Relaxed structures: Fm-3m Cs2ZrCl6(111) on Fm-3m Rb2TeCl6(111)

1 cell of Cs2ZrCl6(111) on 1 of Rb2TeCl6(111), with [01-1] along [10-1]; the film is strained by −1.7% and −1.7% in the plane and +1.2% along its normal. The learned potential PET-MAD placed the film on the substrate, for up to three pairs of terminations. DFT then relaxed up to 6 Å on each side of the interface, with the rest of the substrate held and the rest of the film rigid, and the same atoms of each slab alone.

The interface (48 Cl, 8 Cs, 8 Rb, 4 Te and 4 Zr atoms), relaxed in r2SCAN+rVV10:
72
Lattice="7.1728 0 0 -3.5864 6.2118 0 0 0 60.48" pbc="T T F"
Cl 1.83 1.064 7.943
Cl 5.35 1.055 7.949
Cl 3.591 4.108 7.933
Rb 0.004 4.142 8.214
Te 0.007 0.001 9.352
Cl 0.004 2.054 10.884
Rb 3.587 2.071 10.928
Cl -1.8 5.184 10.885
Cl 1.812 5.183 10.883
Rb 0 0 13.828
Cl -1.79 3.108 13.825
Cl 1.79 3.108 13.825
Cl 0 6.208 13.825
Te 3.586 2.071 15.292
Cl 1.79 1.033 16.759
Cl 5.383 1.033 16.759
Rb 0 4.141 16.756
Cl 3.586 4.145 16.759
Cl 0 2.067 19.682
Rb 3.586 2.071 19.684
Cl -1.796 5.178 19.682
Cl 1.796 5.178 19.682
Te 0 4.141 21.148
Rb 0 0 22.613
Cl 3.586 0.004 22.615
Cl 1.796 3.104 22.615
Cl 5.376 3.104 22.615
Cl 3.564 4.16 25.545
Cl 1.772 1.056 25.555
Cl 5.355 1.052 25.555
Rb -0.017 4.158 25.558
Te 7.148 0.018 27.025
Cl -0.032 2.112 28.477
Rb 3.557 2.093 28.543
Cl -1.801 5.188 28.49
Cl 1.747 5.181 28.482
Cs 7.152 0.01 31.469
Cl 3.558 0.076 31.546
Cl 1.827 3.083 31.534
Cl 5.293 3.08 31.532
Zr 3.561 2.085 32.98
Cl 1.816 1.084 34.415
Cl 5.298 1.084 34.417
Cl 3.561 4.1 34.409
Cs -0.024 4.163 34.504
Cs 3.534 2.106 37.487
Cl -0.043 2.171 37.567
Cl -1.798 5.174 37.568
Cl 1.681 5.186 37.569
Zr -0.054 4.177 39.007
Cl -1.786 3.164 40.447
Cl 1.688 3.182 40.446
Cl -0.063 6.183 40.447
Cs 7.119 0.035 40.528
Cs -0.053 4.176 43.517
Cl 1.681 1.044 43.6
Cl 5.375 1.032 43.599
Cl 3.544 4.242 43.597
Zr 7.118 0.036 45.037
Cl -0.063 2.042 46.477
Cl 1.8 5.235 46.477
Cl -1.899 5.252 46.477
Cs 3.533 2.106 46.559
Cs 7.12 0.038 49.533
Cl 3.536 0.101 49.654
Cl 1.799 3.103 49.651
Cl 5.263 3.104 49.652
Zr 3.531 2.106 51.112
Cl 1.779 1.09 52.519
Cl 5.282 1.093 52.524
Cl 3.529 4.129 52.518
Cs -0.052 4.178 52.547

The strained slab of Fm-3m Cs2ZrCl6(111) alone (24 Cl, 8 Cs and 4 Zr atoms), relaxed in r2SCAN+rVV10:
36
Lattice="7.1728 0 0 -3.5864 6.2118 0 0 0 34.56" pbc="T T F"
Cs 7.13 0.035 6.771
Cl 3.537 0.085 6.764
Cl 1.781 3.121 6.775
Cl 5.292 3.12 6.771
Zr 3.539 2.107 8.172
Cl 1.808 1.102 9.636
Cl 5.269 1.104 9.635
Cl 3.539 4.105 9.639
Cs -0.044 4.177 9.775
Cs 3.534 2.106 12.736
Cl -0.043 2.171 12.816
Cl -1.798 5.174 12.818
Cl 1.681 5.186 12.819
Zr -0.054 4.177 14.256
Cl -1.786 3.164 15.696
Cl 1.688 3.182 15.696
Cl -0.063 6.183 15.696
Cs 7.119 0.035 15.778
Cl 1.681 1.044 18.849
Cl 5.375 1.032 18.848
Cs -0.053 4.176 18.766
Cl 3.544 4.242 18.847
Zr 7.118 0.036 20.287
Cl -0.063 2.042 21.726
Cl 1.8 5.235 21.726
Cl -1.899 5.252 21.726
Cs 3.533 2.106 21.808
Cs 7.12 0.038 24.782
Cl 3.536 0.101 24.903
Cl 1.799 3.103 24.9
Cl 5.263 3.104 24.901
Zr 3.531 2.106 26.361
Cl 1.779 1.09 27.768
Cl 5.282 1.093 27.773
Cl 3.529 4.129 27.767
Cs -0.052 4.178 27.796
